Relaxed structures from a DFT study of Cu substituting for Co at the Σ11 (113)[1-10] symmetric tilt grain boundary in fluorite CoSi2

They can include metastable forms and reference structures, such as a clean host or a free molecule. Learned potentials proposed many of the starting structures, and made any amorphous part.

A periodic cell (Co59CuSi120), relaxed in r2SCAN with the first 26 atoms held:
180
Lattice="9.3966 6.233 0 -5.638 6.233 0 0 0 24.167" pbc="T T T"
Si -1.751 3.025 0.036
Si 1.753 2.995 0.038
Si 3.632 9.229 0.038
Si 0.128 9.258 0.036
Si -3.774 4.719 1.103
Si 3.744 4.719 1.103
Si 0.012 4.784 1.135
Si 1.891 11.017 1.135
Si -1.89 6.442 1.382
Si 5.627 6.442 1.382
Si 0.009 0.153 1.489
Si 1.889 6.386 1.489
Si 1.903 6.186 22.574
Si 3.783 12.419 22.574
Si -1.891 6.326 22.694
Si 5.626 6.326 22.694
Co -0.003 2.228 22.853
Co 1.876 8.461 22.853
Si -3.765 4.527 23.04
Si 3.752 4.527 23.04
Si -0.001 4.692 23.037
Si 1.878 10.925 23.037
Co -3.831 6.83 24.094
Co 3.687 6.83 24.094
Co 0.06 6.886 24.142
Co 7.578 6.886 24.142
Co -1.873 4.109 2.03
Co 5.644 4.109 2.03
Co 1.87 4.045 2.053
Co 3.749 10.278 2.053
Si 1.882 1.766 2.287
Si -0.001 8.032 2.284
Si 3.762 7.999 2.288
Si 7.516 8.032 2.284
Si -0.012 3.489 3.288
Si 3.768 3.488 3.273
Si 1.867 9.723 3.289
Si 5.648 9.722 3.273
Co -0.003 1.212 3.481
Co -1.874 7.441 3.45
Co 1.877 7.446 3.481
Co 5.643 7.441 3.451
Si 1.878 5.191 4.046
Si 3.757 11.424 4.047
Si -1.877 5.198 4.053
Si 5.641 5.198 4.053
Si -3.753 6.877 4.718
Si -0.006 6.889 4.741
Si 3.765 6.878 4.72
Si 7.512 6.89 4.743
Co -3.757 4.627 5.248
Co 3.761 4.627 5.248
Co -0.002 4.633 5.258
Co 1.878 10.867 5.26
Si -1.874 8.553 5.543
Si 5.645 8.553 5.545
Si -0.005 2.327 5.552
Si 1.876 8.56 5.551
Si -1.882 4.058 6.438
Si 1.88 4.052 6.425
Si 5.636 4.059 6.438
Si 3.76 10.286 6.427
Co 1.879 1.742 6.72
Co 3.761 7.976 6.722
Co -0.001 7.993 6.76
Co 7.516 7.993 6.765
Si -3.765 5.732 7.244
Si 0.008 5.736 7.247
Si 3.753 5.732 7.242
Si 7.527 5.737 7.25
Si 0.006 1.188 7.948
Si -1.886 7.419 7.946
Si 1.885 7.42 7.941
Si 5.632 7.422 7.952
Co -1.881 5.182 8.501
Co 1.88 5.171 8.499
Co 5.637 5.183 8.504
Co 3.762 11.405 8.505
Si -1.884 2.892 8.738
Si 1.885 2.854 8.669
Si -0.004 9.126 8.731
Si 3.77 9.088 8.671
Si -3.678 4.593 9.693
Si -0.07 4.614 9.672
Si 3.836 4.591 9.684
Si 1.814 10.845 9.668
Co 0.031 2.329 9.997
Co -1.904 8.51 9.999
Co 5.614 8.51 10.014
Co 1.911 8.56 9.987
Si -0.019 0.054 10.485
Si 1.858 6.285 10.479
Si -1.868 6.143 10.602
Si 5.652 6.156 10.586
Co 1.882 4.012 10.76
Co 3.767 10.245 10.766
Si 1.883 1.545 10.948
Si 0.006 7.935 10.936
Si 3.758 7.782 10.953
Si 7.527 7.95 10.955
Co 7.598 5.639 12.013
Co 0.069 5.652 12.008
Si 3.628 3.2 12.094
Si 0.129 3.255 12.117
Co -3.805 5.583 12.069
Co 3.69 5.582 12.065
Si 5.517 9.445 12.121
Si 2.006 9.463 12.096
Si 1.881 1.466 13.212
Si 3.73 7.693 13.22
Si 0.009 7.763 13.164
Si 7.542 7.761 13.185
Si 5.651 6.032 13.345
Si -1.866 6.034 13.47
Si 1.85 6.106 13.565
Si 3.773 12.338 13.559
Co 0.019 2.199 14.132
Co 5.627 8.324 14.12
Co -1.875 8.387 14.115
Co 1.872 8.455 14.136
Si 3.7 4.447 14.298
Si 1.933 10.727 14.291
Si -3.758 4.428 14.374
Si 0 4.475 14.379
Si -1.879 2.758 15.354
Si 1.892 2.755 15.376
Si -0.015 8.921 15.373
Si 3.764 8.995 15.371
Co -1.887 5.03 15.535
Cu 5.631 5.059 15.524
Co 1.897 5.041 15.563
Co 3.751 11.273 15.558
Si 0.014 1.067 16.132
Si -1.89 7.265 16.136
Si 1.878 7.293 16.134
Si 5.636 7.352 16.183
Si -3.755 5.588 16.826
Si -0.006 5.589 16.804
Si 7.567 5.63 16.844
Si 3.712 5.621 16.872
Co 1.884 1.613 17.347
Co -0.005 7.832 17.345
Co 7.52 7.857 17.34
Co 3.758 7.856 17.352
Si -1.885 3.928 17.636
Si 1.875 3.912 17.641
Si 3.77 10.153 17.642
Si 5.631 3.871 17.682
Si 0.003 2.192 18.52
Si -1.882 8.403 18.537
Si 1.878 8.415 18.526
Si 5.643 8.432 18.543
Co 0.001 4.5 18.813
Co 3.769 4.482 18.838
Co 1.868 10.734 18.796
Co -3.758 4.491 18.852
Si -3.766 6.743 19.342
Si 0.005 6.739 19.345
Si 3.75 6.744 19.348
Si 7.525 6.748 19.343
Si -1.873 5.056 20.044
Si 1.878 5.054 20.037
Si 3.748 11.288 20.036
Si 5.645 5.061 20.055
Co -0.002 1.069 20.593
Co -1.877 7.293 20.598
Co 1.879 7.302 20.595
Co 5.64 7.294 20.592
Si 3.764 3.349 20.824
Si -0.008 3.387 20.762
Si 1.872 9.622 20.759
Si 5.643 9.587 20.828
Si 1.95 1.623 21.768
Si -0.079 7.877 21.788
Si 3.83 7.859 21.769
Si 7.438 7.88 21.786
Co 1.851 3.909 22.078
Co -1.855 3.96 22.096
Co 5.663 3.959 22.096
Co 3.728 10.144 22.078

A periodic cell (Co59CuSi120), relaxed in r2SCAN with the first 26 atoms held:
180
Lattice="9.3966 6.233 0 -5.638 6.233 0 0 0 24.167" pbc="T T T"
Si -1.751 3.025 0.036
Si 1.753 2.995 0.038
Si 3.632 9.229 0.038
Si 0.128 9.258 0.036
Si -3.774 4.719 1.103
Si 3.744 4.719 1.103
Si 0.012 4.784 1.135
Si 1.891 11.017 1.135
Si -1.89 6.442 1.382
Si 5.627 6.442 1.382
Si 0.009 0.153 1.489
Si 1.889 6.386 1.489
Si 1.903 6.186 22.574
Si 3.783 12.419 22.574
Si -1.891 6.326 22.694
Si 5.626 6.326 22.694
Co -0.003 2.228 22.853
Co 1.876 8.461 22.853
Si -3.765 4.527 23.04
Si 3.752 4.527 23.04
Si -0.001 4.692 23.037
Si 1.878 10.925 23.037
Co -3.831 6.83 24.094
Co 3.687 6.83 24.094
Co 0.06 6.886 24.142
Co 7.578 6.886 24.142
Co -1.873 4.109 2.03
Co 5.644 4.11 2.031
Co 1.869 4.045 2.054
Co 3.749 10.278 2.053
Si 1.882 1.767 2.289
Si -0.001 8.033 2.284
Si 3.761 7.999 2.288
Si 7.515 8.032 2.284
Si -0.013 3.49 3.289
Si 3.767 3.491 3.274
Si 1.867 9.723 3.285
Si 5.647 9.722 3.272
Co -0.004 1.213 3.48
Co -1.875 7.442 3.451
Co 1.876 7.445 3.481
Co 5.641 7.442 3.454
Si 1.876 5.19 4.048
Si 3.758 11.426 4.043
Si -1.878 5.199 4.052
Si 5.639 5.199 4.051
Si -3.755 6.88 4.72
Si -0.009 6.887 4.737
Si 3.765 6.879 4.72
Si 7.512 6.889 4.739
Co -3.757 4.629 5.247
Co -0.006 4.632 5.261
Co 3.759 4.629 5.252
Co 1.877 10.864 5.259
Si -1.88 8.553 5.541
Si 1.873 8.56 5.543
Si 5.645 8.553 5.544
Si -0.008 2.326 5.552
Si -1.886 4.052 6.442
Si 1.877 4.057 6.432
Si 5.636 4.057 6.429
Si 3.762 10.292 6.416
Co 1.876 1.748 6.724
Co 3.761 7.976 6.733
Co -0.01 7.987 6.76
Co 7.515 7.987 6.764
Si -3.764 5.733 7.242
Si 3.766 5.722 7.248
Si 7.53 5.735 7.242
Si -0.009 5.724 7.251
Si 0.006 1.191 7.949
Si -1.903 7.406 7.947
Si 1.882 7.397 7.876
Si 5.642 7.397 7.95
Co -1.89 5.174 8.516
Co 1.88 5.197 8.513
Co 5.645 5.153 8.525
Co 3.77 11.41 8.51
Si 3.844 9.11 8.642
Si -1.888 2.884 8.74
Si 1.879 2.86 8.673
Si -0.088 9.119 8.704
Si -3.691 4.587 9.714
Si -0.074 4.607 9.672
Si 3.827 4.592 9.703
Si 1.841 10.994 9.689
Co 0.025 2.329 9.998
Co -1.911 8.5 10.009
Co 5.605 8.495 10.008
Cu 1.874 8.59 9.964
Si 0 0.05 10.504
Si 1.869 6.251 10.518
Si -1.888 6.121 10.624
Si 5.635 6.137 10.633
Co 3.709 10.187 10.749
Co 1.876 3.997 10.765
Si 1.874 1.547 10.96
Si 3.774 7.748 10.968
Si -0.04 7.885 10.966
Si 7.524 7.943 10.956
Co 0.078 5.661 12.027
Co 7.582 5.657 12.009
Si 0.127 3.248 12.124
Si 3.612 3.219 12.123
Co -3.827 5.58 12.062
Co 3.692 5.584 12.085
Si 5.523 9.454 12.113
Si 1.992 9.547 12.199
Si 1.868 1.462 13.223
Si 3.744 7.7 13.23
Si 0.029 7.771 13.198
Si 7.531 7.765 13.188
Si -1.869 6.04 13.478
Si 5.649 6.043 13.489
Si 1.87 6.098 13.602
Si 3.747 12.334 13.588
Co 0.01 2.204 14.139
Co -1.879 8.374 14.112
Co 5.63 8.377 14.114
Co 1.894 8.44 14.154
Si 3.759 4.449 14.384
Si -3.76 4.451 14.375
Si 0.001 4.481 14.385
Si 1.88 10.719 14.429
Si -1.889 2.759 15.363
Si 1.893 2.757 15.379
Si -0.012 8.994 15.373
Si 3.778 8.995 15.388
Co -1.883 5.038 15.541
Co 1.882 5.033 15.583
Co 5.631 5.041 15.553
Co 3.767 11.274 15.584
Si 0.005 1.06 16.14
Si -1.879 7.282 16.14
Si 1.883 7.287 16.147
Si 5.636 7.285 16.143
Si -3.748 5.591 16.838
Si -0.007 5.601 16.815
Si 3.764 5.592 16.842
Si 7.513 5.607 16.824
Co -0.002 7.851 17.342
Co 7.517 7.855 17.339
Co 1.885 1.613 17.35
Co 3.763 7.849 17.354
Si -1.884 3.927 17.636
Si 1.885 3.917 17.648
Si 5.632 3.925 17.643
Si 3.766 10.154 17.65
Si 0.001 2.192 18.518
Si -1.875 8.419 18.532
Si 1.879 8.425 18.521
Si 5.644 8.419 18.532
Co -0.001 4.501 18.815
Co 1.879 10.734 18.817
Co -3.754 4.484 18.857
Co 3.761 4.484 18.859
Si -3.765 6.741 19.341
Si 0.008 6.744 19.338
Si 3.752 6.74 19.343
Si 7.525 6.746 19.336
Si -1.871 5.055 20.045
Si 1.874 5.055 20.04
Si 5.645 5.056 20.046
Si 3.755 11.288 20.041
Co 0 1.07 20.593
Co -1.876 7.291 20.594
Co 1.879 7.303 20.594
Co 5.642 7.291 20.594
Si 3.764 3.347 20.829
Si -0.007 3.386 20.763
Si 1.873 9.619 20.764
Si 5.644 9.581 20.829
Si 1.951 1.624 21.767
Si -0.079 7.879 21.786
Si 3.831 7.857 21.768
Si 7.438 7.879 21.787
Co 1.85 3.908 22.083
Co -1.854 3.96 22.098
Co 5.663 3.96 22.098
Co 3.729 10.142 22.083

A periodic cell (Co59CuSi120), relaxed in r2SCAN with the first 26 atoms held:
180
Lattice="9.3966 6.233 0 -5.638 6.233 0 0 0 24.167" pbc="T T T"
Si -1.751 3.025 0.036
Si 1.753 2.995 0.038
Si 3.632 9.229 0.038
Si 0.128 9.258 0.036
Si -3.774 4.719 1.103
Si 3.744 4.719 1.103
Si 0.012 4.784 1.135
Si 1.891 11.017 1.135
Si -1.89 6.442 1.382
Si 5.627 6.442 1.382
Si 0.009 0.153 1.489
Si 1.889 6.386 1.489
Si 1.903 6.186 22.574
Si 3.783 12.419 22.574
Si -1.891 6.326 22.694
Si 5.626 6.326 22.694
Co -0.003 2.228 22.853
Co 1.876 8.461 22.853
Si -3.765 4.527 23.04
Si 3.752 4.527 23.04
Si -0.001 4.692 23.037
Si 1.878 10.925 23.037
Co -3.831 6.83 24.094
Co 3.687 6.83 24.094
Co 0.06 6.886 24.142
Co 7.578 6.886 24.142
Co -1.872 4.106 2.032
Co 5.643 4.106 2.032
Co 1.87 4.042 2.054
Co 3.749 10.277 2.055
Si 1.882 1.763 2.294
Si -0.002 8.028 2.287
Si 3.761 7.996 2.286
Si 7.517 8.028 2.288
Si -0.011 3.481 3.289
Si 3.767 3.481 3.276
Si 1.867 9.715 3.289
Si 5.647 9.714 3.272
Co 5.64 7.432 3.449
Co -0.002 1.203 3.485
Co -1.875 7.432 3.453
Co 1.877 7.438 3.478
Si -1.877 5.187 4.06
Si 1.879 5.18 4.054
Si 5.637 5.186 4.058
Si 3.757 11.413 4.055
Si -3.752 6.867 4.729
Si -0.002 6.872 4.736
Si 3.762 6.861 4.718
Si 7.508 6.87 4.734
Co -3.755 4.61 5.254
Co 0.002 4.618 5.265
Co 3.758 4.613 5.258
Co 1.872 10.85 5.265
Si -1.872 8.539 5.549
Si 5.637 8.537 5.542
Si -0.006 2.312 5.558
Si 1.88 8.543 5.551
Si -1.877 4.033 6.442
Si 1.88 4.03 6.448
Si 3.757 10.264 6.426
Si 5.63 4.037 6.45
Co 1.882 1.727 6.737
Co 3.758 7.95 6.722
Co 7.503 7.962 6.75
Co 0.009 7.967 6.75
Si -3.753 5.709 7.256
Si 0.015 5.709 7.267
Si 3.748 5.705 7.264
Si 7.509 5.709 7.264
Si -0.001 1.155 7.923
Si -1.875 7.386 7.927
Si 1.885 7.393 7.961
Si 5.625 7.391 7.957
Co -1.855 5.146 8.519
Co 1.883 5.138 8.534
Co 5.609 5.148 8.534
Co 3.759 11.374 8.496
Si -1.899 2.864 8.723
Si 1.89 2.857 8.723
Si 0.007 9.091 8.731
Si 3.761 9.061 8.668
Si 3.753 4.526 9.738
Si -3.678 4.575 9.679
Si 0.003 4.566 9.725
Si 1.804 10.815 9.667
Co -0.013 2.274 9.947
Co -1.862 8.445 9.962
Co 1.922 8.532 9.998
Co 5.591 8.503 10.004
Si -0.011 0.034 10.483
Si 1.889 6.158 10.539
Si -1.874 6.126 10.595
Si 5.631 6.119 10.608
Co 3.758 10.241 10.759
Si 1.88 1.601 10.893
Si 0.039 7.85 10.914
Si 7.487 7.87 10.912
Si 3.751 7.756 10.958
Si 3.869 3.202 11.996
Si -0.117 3.252 11.99
Co -3.828 5.616 12.025
Co 0.019 5.666 12.032
Co 7.589 5.683 12.03
Co 3.74 5.568 12.059
Si 2.012 9.5 12.103
Si 5.511 9.469 12.101
Cu 1.874 3.964 13.131
Si 1.869 1.469 13.155
Si 3.765 7.725 13.217
Si -0.014 7.824 13.169
Si 7.548 7.825 13.167
Si -1.889 6.08 13.472
Si 5.668 6.073 13.494
Si 1.861 6.239 13.623
Si 3.751 12.373 13.562
Co 0.033 2.281 14.107
Co -1.906 8.439 14.103
Co 5.647 8.409 14.109
Co 1.881 8.479 14.121
Si -3.766 4.484 14.355
Si -0.086 4.544 14.443
Si 3.846 4.508 14.438
Si 1.889 10.753 14.366
Si 1.89 2.739 15.428
Si -1.889 2.797 15.361
Si -0.002 9.025 15.366
Si 3.773 9.029 15.368
Co 1.881 5.047 15.553
Co -1.926 5.089 15.557
Co 5.674 5.075 15.573
Co 3.766 11.313 15.557
Si 0.004 1.096 16.119
Si -1.886 7.317 16.136
Si 1.883 7.314 16.133
Si 5.643 7.316 16.139
Si -0.009 5.623 16.817
Si 3.77 5.615 16.839
Si 7.534 5.632 16.828
Si -3.772 5.617 16.853
Co -0.001 7.871 17.326
Co 3.758 7.868 17.334
Co 7.526 7.887 17.328
Co 1.879 1.626 17.37
Si 1.882 3.941 17.647
Si 5.641 3.944 17.645
Si -1.893 3.955 17.639
Si 3.764 10.175 17.636
Si -0.001 2.209 18.525
Si -1.873 8.431 18.532
Si 1.879 8.441 18.516
Si 5.642 8.432 18.525
Co -0.001 4.519 18.81
Co 1.885 10.751 18.817
Co -3.761 4.495 18.86
Co 3.759 4.498 18.85
Si 0.007 6.762 19.331
Si 3.752 6.757 19.331
Si 7.525 6.764 19.326
Si -3.767 6.75 19.351
Si -1.873 5.064 20.046
Si 1.874 5.067 20.041
Si 5.646 5.065 20.042
Si 3.753 11.298 20.047
Co -0.003 1.079 20.596
Co -1.874 7.3 20.594
Co 1.88 7.312 20.589
Co 5.641 7.298 20.589
Si -0.008 3.397 20.76
Si 3.765 3.358 20.824
Si 1.873 9.628 20.761
Si 5.643 9.587 20.827
Si 1.953 1.628 21.77
Si -0.079 7.883 21.786
Si 3.831 7.86 21.765
Si 7.435 7.882 21.787
Co 1.849 3.911 22.08
Co -1.854 3.963 22.096
Co 5.663 3.964 22.095
Co 3.729 10.143 22.084

A periodic cell (Co59CuSi120), relaxed in r2SCAN with the first 26 atoms held:
180
Lattice="9.3966 6.233 0 -5.638 6.233 0 0 0 24.167" pbc="T T T"
Si -1.751 3.025 0.036
Si 1.753 2.995 0.038
Si 3.632 9.229 0.038
Si 0.128 9.258 0.036
Si -3.774 4.719 1.103
Si 3.744 4.719 1.103
Si 0.012 4.784 1.135
Si 1.891 11.017 1.135
Si -1.89 6.442 1.382
Si 5.627 6.442 1.382
Si 0.009 0.153 1.489
Si 1.889 6.386 1.489
Si 1.903 6.186 22.574
Si 3.783 12.419 22.574
Si -1.891 6.326 22.694
Si 5.626 6.326 22.694
Co -0.003 2.228 22.853
Co 1.876 8.461 22.853
Si -3.765 4.527 23.04
Si 3.752 4.527 23.04
Si -0.001 4.692 23.037
Si 1.878 10.925 23.037
Co -3.831 6.83 24.094
Co 3.687 6.83 24.094
Co 0.06 6.886 24.142
Co 7.578 6.886 24.142
Co -1.872 4.109 2.032
Co 5.644 4.109 2.033
Co 1.87 4.045 2.055
Co 3.749 10.277 2.053
Si 1.883 1.766 2.292
Si -0.001 8.032 2.285
Si 3.762 7.999 2.288
Si 7.516 8.031 2.287
Si -0.011 3.491 3.291
Si 3.769 3.489 3.277
Si 1.868 9.722 3.289
Si 5.646 9.718 3.272
Co -0.004 1.211 3.482
Co -1.872 7.44 3.452
Co 1.878 7.446 3.481
Co 5.641 7.438 3.453
Si 3.757 11.423 4.046
Si -1.877 5.196 4.056
Si 1.879 5.19 4.05
Si 5.638 5.195 4.057
Si -3.752 6.875 4.719
Si -0.003 6.888 4.742
Si 3.763 6.876 4.724
Si 7.51 6.888 4.744
Co -3.76 4.62 5.247
Co 0.001 4.633 5.266
Co 3.758 4.624 5.259
Co 1.878 10.864 5.259
Si 5.639 8.549 5.548
Si -1.87 8.55 5.546
Si -0.005 2.326 5.551
Si 1.879 8.558 5.553
Si 1.88 4.05 6.441
Si -1.883 4.06 6.439
Si 5.638 4.054 6.441
Si 3.759 10.283 6.431
Co 1.879 1.74 6.718
Co 3.756 7.969 6.734
Co 0.006 7.987 6.767
Co 7.516 7.997 6.762
Si -3.771 5.733 7.237
Si 7.528 5.739 7.245
Si 0.009 5.731 7.258
Si 3.753 5.726 7.256
Si 0.002 1.191 7.944
Si -1.881 7.419 7.939
Si 1.886 7.417 7.962
Si 5.633 7.423 7.956
Co 1.882 5.148 8.547
Co -1.897 5.19 8.499
Co 5.648 5.186 8.5
Co 3.76 11.411 8.508
Si 1.892 2.838 8.673
Si -1.893 2.896 8.735
Si 0.008 9.125 8.737
Si 3.767 9.094 8.675
Si -0.079 4.62 9.648
Si -3.684 4.6 9.694
Si 3.84 4.586 9.667
Si 1.812 10.856 9.677
Co 0.022 2.344 9.989
Co -1.884 8.505 9.991
Co 5.609 8.52 10.013
Co 1.914 8.579 10.008
Si -0.027 0.063 10.491
Si 1.869 6.319 10.473
Si -1.867 6.147 10.605
Si 5.645 6.147 10.602
Co 3.762 10.257 10.77
Si 1.887 1.538 10.931
Si 7.512 7.934 10.947
Cu 1.87 4.035 10.982
Si 3.765 7.784 10.964
Si 0.015 7.927 10.951
Co -3.828 5.622 12.048
Co 0.021 5.663 12.03
Co 7.592 5.679 12.018
Si -0.101 3.239 12.128
Si 3.846 3.191 12.123
Co 3.741 5.566 12.067
Si 2.021 9.496 12.126
Si 5.501 9.469 12.121
Si 1.865 1.529 13.194
Si 3.752 7.693 13.222
Si 0.011 7.754 13.2
Si 7.525 7.764 13.197
Si 5.654 6.043 13.485
Si -1.894 6.057 13.481
Si 1.877 6.084 13.567
Si 3.759 12.347 13.574
Co 0 2.21 14.149
Co -1.882 8.376 14.133
Co 1.889 8.431 14.131
Co 5.632 8.387 14.117
Si -3.758 4.461 14.37
Si -0.004 4.493 14.375
Si 3.757 4.451 14.374
Si 1.88 10.716 14.378
Si -1.896 2.763 15.371
Si 1.889 2.76 15.376
Si -0.001 8.991 15.369
Si 3.768 8.994 15.375
Co -1.887 5.044 15.541
Co 5.635 5.038 15.543
Co 1.882 5.037 15.567
Co 3.763 11.274 15.564
Si 0.001 1.059 16.138
Si -1.88 7.284 16.148
Si 1.881 7.29 16.134
Si 5.635 7.284 16.137
Si -3.756 5.592 16.834
Si -0.005 5.602 16.809
Si 3.764 5.591 16.831
Si 7.514 5.602 16.81
Co 1.881 1.614 17.348
Co 3.76 7.848 17.345
Co 0.002 7.851 17.342
Co 7.514 7.852 17.34
Si -1.886 3.927 17.636
Si 1.883 3.921 17.64
Si 5.633 3.926 17.637
Si 3.764 10.154 17.639
Si -0.001 2.193 18.517
Si -1.876 8.419 18.529
Si 1.88 8.425 18.518
Si 5.639 8.418 18.529
Co 0 4.503 18.811
Co 1.88 10.735 18.811
Co -3.758 4.484 18.853
Co 3.759 4.485 18.852
Si -3.766 6.741 19.339
Si 0.008 6.745 19.337
Si 3.752 6.741 19.337
Si 7.524 6.745 19.336
Si -1.873 5.055 20.042
Si 1.874 5.055 20.038
Si 5.645 5.055 20.041
Si 3.754 11.288 20.038
Co 0 1.071 20.593
Co -1.877 7.291 20.592
Co 1.88 7.303 20.593
Co 5.64 7.291 20.592
Si 3.764 3.349 20.826
Si -0.007 3.388 20.76
Si 1.873 9.621 20.761
Si 5.643 9.582 20.826
Si 1.952 1.624 21.767
Si -0.079 7.879 21.784
Si 3.831 7.858 21.767
Si 7.437 7.879 21.785
Co 1.85 3.909 22.081
Co -1.854 3.96 22.096
Co 5.663 3.96 22.096
Co 3.729 10.142 22.082

A slab (Co59CuSi120, net moment 1.2 μB), relaxed in r2SCAN with the first 26 atoms held:
180
Lattice="9.3966 6.233 0 -5.638 6.233 0 0 0 36.9" pbc="T T F"
Si 1.898 6.158 16.86
Si 3.777 12.391 16.86
Si -1.894 6.297 16.988
Si 5.623 6.297 16.988
Co -0.006 2.196 17.152
Co 1.874 8.429 17.152
Si -3.769 4.502 17.34
Si 3.748 4.502 17.34
Si -0.004 4.662 17.339
Si 1.875 10.895 17.339
Co -3.834 6.801 18.39
Co 3.683 6.801 18.39
Co 0.057 6.857 18.439
Co 7.574 6.857 18.439
Si -1.757 2.994 18.504
Si 1.75 2.966 18.503
Si 0.123 9.226 18.504
Si 3.63 9.199 18.503
Si -3.775 4.689 19.567
Si 3.742 4.689 19.567
Si 0.009 4.753 19.599
Si 1.889 10.986 19.599
Si -1.894 6.41 19.857
Si 5.624 6.41 19.857
Si 0.006 0.122 19.954
Si 1.886 6.355 19.954
Si 1.82 9.486 6.431
Si 0 3.305 6.496
Co 0.057 5.587 6.829
Cu 7.542 5.592 6.779
Si 0.093 7.894 7.208
Si 7.661 7.955 7.202
Si 1.758 1.75 7.254
Si 3.661 8.011 7.252
Si 5.528 6.097 7.976
Si -1.76 6.162 7.971
Si 1.892 6.196 7.993
Si -5.527 6.274 7.954
Co 5.629 8.353 8.237
Co -1.908 8.382 8.263
Co 1.886 8.428 8.548
Co -0.002 2.256 8.63
Si -3.782 4.362 8.71
Si 3.751 4.406 8.663
Si 0.033 4.483 8.773
Si 1.86 10.625 8.833
Si -1.959 2.715 9.595
Si 1.942 2.742 9.632
Si -0.066 8.95 9.592
Si 3.808 8.96 9.619
Co -1.929 5.004 9.889
Co 5.606 5.003 9.948
Co 3.771 11.242 9.902
Co 1.925 5.008 9.955
Si -1.891 7.278 10.338
Si 5.628 7.272 10.331
Si 1.872 7.252 10.444
Si -0.003 0.997 10.455
Si -0.014 5.568 11.116
Si 7.508 5.577 11.134
Si -3.764 5.569 11.159
Si 3.769 5.573 11.187
Co 1.901 1.586 11.619
Co -0.036 7.809 11.604
Co 3.782 7.833 11.611
Co 7.482 7.82 11.6
Si -1.897 3.878 11.949
Si 3.764 10.122 11.948
Si 1.894 3.875 11.971
Si 5.62 3.862 11.967
Si -0.011 2.159 12.795
Si -1.881 8.396 12.834
Si 1.869 8.392 12.793
Si 5.635 8.395 12.832
Co -0.008 4.464 13.109
Co 1.875 10.7 13.117
Co -3.763 4.454 13.165
Co 3.757 4.451 13.186
Si -3.766 6.714 13.623
Si 0.001 6.713 13.615
Si 3.752 6.718 13.616
Si 7.518 6.717 13.617
Si -1.877 5.023 14.342
Si 1.863 5.028 14.338
Si 5.643 5.026 14.348
Si 3.746 11.26 14.337
Co -0.006 1.048 14.875
Co -1.88 7.26 14.886
Co 1.873 7.28 14.876
Co 5.638 7.264 14.887
Si 3.762 3.312 15.14
Si -0.013 3.357 15.059
Si 1.87 9.588 15.061
Si 5.641 9.551 15.13
Si 1.946 1.594 16.059
Si -0.081 7.849 16.075
Si 3.825 7.829 16.056
Si 7.436 7.851 16.077
Co -1.857 3.93 16.397
Co 1.844 3.881 16.38
Co 5.661 3.928 16.4
Co 3.725 10.113 16.38
Co 1.869 4.016 20.517
Co -1.876 4.078 20.499
Co 5.641 4.079 20.499
Co 3.748 10.249 20.518
Si 1.879 1.737 20.759
Si -0.006 8 20.758
Si 3.758 7.971 20.76
Si 7.512 7.999 20.758
Si -0.013 3.453 21.745
Si 3.764 3.459 21.744
Si 1.866 9.686 21.745
Si 5.643 9.692 21.745
Co -0.003 1.18 21.95
Co -1.881 7.415 21.931
Co 1.876 7.413 21.95
Co 5.636 7.415 21.93
Si -1.887 5.171 22.521
Si 1.877 5.164 22.509
Si 5.63 5.171 22.521
Si 3.756 11.397 22.509
Si -3.757 6.849 23.203
Si 3.76 6.849 23.203
Si -0.007 6.862 23.221
Si 7.511 6.861 23.22
Co -3.765 4.593 23.724
Co -0.001 4.602 23.704
Co 3.752 4.593 23.724
Co 1.878 10.835 23.704
Si -0.01 2.302 24.013
Si -1.891 8.521 24.029
Si 1.87 8.535 24.013
Si 5.626 8.521 24.03
Si -1.874 4.028 24.89
Si 1.869 4.009 24.887
Si 5.643 4.027 24.89
Si 3.748 10.243 24.887
Co 1.844 1.705 25.224
Co 3.723 7.938 25.224
Co 0.012 7.976 25.238
Co 7.529 7.976 25.238
Si -3.77 5.705 25.711
Si 0.033 5.729 25.675
Si 3.747 5.705 25.711
Si 7.55 5.728 25.675
Si -1.886 7.408 26.418
Si 5.631 7.408 26.418
Si -0.024 1.167 26.505
Si 1.855 7.4 26.505
Co 1.842 5.126 26.946
Co -1.815 5.177 26.904
Co 5.702 5.177 26.904
Co 3.721 11.359 26.946
Si 1.809 2.824 27.175
Si -1.876 2.875 27.232
Si 0.004 9.109 27.232
Si 3.688 9.058 27.175
Si -3.681 4.613 28.012
Si 3.836 4.613 28.012
Si -0.068 4.551 28.166
Si 1.812 10.784 28.166
Co -1.944 8.599 28.337
Co 5.573 8.6 28.338
Co -0.043 2.299 28.575
Co 1.837 8.532 28.575
Si 0.01 0.061 28.933
Si -1.862 6.332 28.938
Si 1.89 6.294 28.932
Si 5.655 6.331 28.938
Co 1.913 3.968 29.23
Co 3.792 10.201 29.23
Si 3.79 7.928 29.65
Si -0.123 8.046 29.57
Si 7.393 8.047 29.568
Si 1.911 1.695 29.65
Co -3.762 5.688 29.964
Co 3.755 5.688 29.964
Si 3.923 3.506 30.415
Si 5.802 9.739 30.415
